Relaxed surfaces of ScSe (P63/mmc)

Miller indices refer to the conventional cell with roughly a = 3.8 Å, c = 6.5 Å. A slab's termination, or an adsorbate's site, needn't be the most stable one. Unless it was free, the lattice is the bulk crystal's, which may come from another functional.

A (10-10) slab (10 Sc and 10 Se atoms), relaxed in r2SCAN:
20
Lattice="3.8081 0 0 0 6.577 0 0 0 30.2903" pbc="T T F"
Se 0 4.933 7.451
Sc 1.904 3.39 8.629
Sc 1.904 6.476 8.629
Se 0 1.644 9.586
Se 1.904 4.933 10.801
Sc 0 0.025 11.823
Sc 0 3.264 11.823
Se 1.904 1.644 12.948
Se 0 4.933 14.04
Sc 1.904 0 15.145
Sc 1.904 3.289 15.145
Se 0 1.644 16.25
Se 1.904 4.933 17.342
Sc 0 3.313 18.468
Sc 0 6.552 18.468
Se 1.904 1.644 19.489
Se 0 4.933 20.704
Sc 1.904 0.101 21.661
Sc 1.904 3.187 21.661
Se 0 1.644 22.839

A (10-11) slab (20 Sc and 20 Se atoms), relaxed in r2SCAN:
40
Lattice="7.6 0 0 -1.9081 7.3733 0 0 0 29.6404" pbc="T T F"
Sc 5.692 7.36 7.881
Se 3.27 6.733 8.546
Se 4.266 3.075 8.624
Sc 2.887 0.79 9.03
Se 0.512 2.153 9.134
Sc 1.976 4.395 9.084
Se -0.386 5.74 9.126
Sc 5.72 1.471 10.317
Sc 4.769 5.172 10.331
Se 3.343 0.863 11.654
Se 2.403 4.556 11.661
Sc 0.957 2.216 11.836
Sc 0.001 5.9 11.832
Se 6.161 3.556 12.107
Se 5.212 7.253 12.1
Sc 3.802 2.955 13.36
Sc 2.85 6.632 13.359
Se 1.403 2.329 14.564
Se 0.443 6.016 14.557
Sc 6.626 3.683 14.832
Sc 5.679 7.369 14.808
Se 5.211 1.349 15.076
Se 4.262 5.036 15.083
Sc 2.812 0.723 16.28
Sc 1.855 4.42 16.281
Se 0.452 0.122 17.533
Se -0.507 3.798 17.541
Sc 5.656 1.462 17.804
Sc 4.704 5.151 17.808
Se 3.271 2.815 17.986
Se 2.302 6.496 17.979
Sc 0.894 2.207 19.323
Sc -0.064 5.88 19.31
Se 6.101 1.526 20.506
Se 5.091 5.312 20.514
Sc 3.727 2.888 20.61
Sc 2.729 6.656 20.557
Se 2.348 0.603 21.016
Se 1.435 4.319 21.095
Sc 6.613 3.692 21.759

A (20-21) slab (28 Sc and 28 Se atoms), relaxed in r2SCAN:
56
Lattice="7.6162 0 0 1.9041 13.5612 0 0 0 26.0962" pbc="T T F"
Se 1.906 5.095 7.583
Se 5.71 5.091 7.587
Sc 7.614 0.058 7.923
Sc 3.806 3.337 8.399
Sc 7.617 3.301 8.366
Se 1.954 1.415 8.865
Se 5.659 1.416 8.858
Se 1.908 11.284 9.032
Sc 3.809 6.294 9.085
Sc 7.616 6.282 9.089
Se 5.712 11.374 9.124
Sc 3.85 9.601 9.941
Sc 7.578 9.606 9.932
Se 1.9 7.713 10.48
Se 5.718 7.698 10.491
Sc 3.786 12.76 10.534
Sc 7.642 12.759 10.535
Se 3.808 4.271 10.859
Se 7.617 4.254 10.858
Sc 1.908 2.385 11.448
Sc 5.709 2.384 11.452
Se 3.808 0.499 12.081
Se 7.618 0.517 12.083
Sc 1.905 5.606 12.268
Sc 5.712 5.596 12.269
Se 3.806 10.632 12.37
Se 7.618 10.636 12.372
Sc 1.906 8.764 13.043
Sc 5.711 8.77 13.054
Se 3.81 6.903 13.726
Se 7.615 6.898 13.724
Sc 1.904 11.938 13.827
Sc 5.711 11.928 13.828
Se 1.904 3.474 14.016
Se 5.71 3.457 14.013
Sc 3.804 1.588 14.649
Sc 7.62 1.589 14.644
Se 3.809 13.264 15.238
Se 7.615 13.281 15.238
Sc 3.83 4.775 15.562
Sc 7.59 4.776 15.562
Se 1.898 9.836 15.605
Se 5.717 9.822 15.616
Sc 3.766 7.934 16.155
Sc 7.654 7.928 16.164
Se 1.904 6.161 16.972
Sc 3.807 11.241 17.011
Sc 7.616 11.253 17.007
Se 5.708 6.251 17.064
Se 3.758 2.558 17.232
Se 7.669 2.557 17.238
Sc 1.906 0.637 17.697
Sc 5.712 0.673 17.73
Sc 5.714 3.916 18.173
Se 1.907 12.444 18.509
Se 5.71 12.44 18.513

A (10-12) slab (14 Sc and 14 Se atoms), relaxed in r2SCAN:
28
Lattice="3.8081 0 0 0 9.3147 0 0 0 29.6482" pbc="T T F"
Se 1.904 0.384 7.426
Sc 0 2.208 7.973
Sc 1.904 7.01 7.99
Se 1.904 4.273 8.054
Se 0 7.398 9.809
Sc 0 4.671 10.066
Sc 1.904 0.034 10.152
Se 0 1.962 10.586
Se 1.904 5.013 12.076
Sc 1.904 2.308 12.514
Sc 0 6.955 12.503
Se 1.904 8.901 12.889
Se 0 2.697 14.44
Sc 1.904 4.631 14.824
Sc 0 9.288 14.824
Se 0 6.565 15.208
Se 1.904 0.361 16.76
Sc 0 2.307 17.145
Sc 1.904 6.954 17.135
Se 1.904 4.249 17.572
Se 0 7.299 19.062
Sc 1.904 9.228 19.496
Sc 0 4.59 19.582
Se 0 1.863 19.839
Se 1.904 4.989 21.594
Sc 1.904 2.252 21.658
Sc 0 7.053 21.675
Se 1.904 8.878 22.222
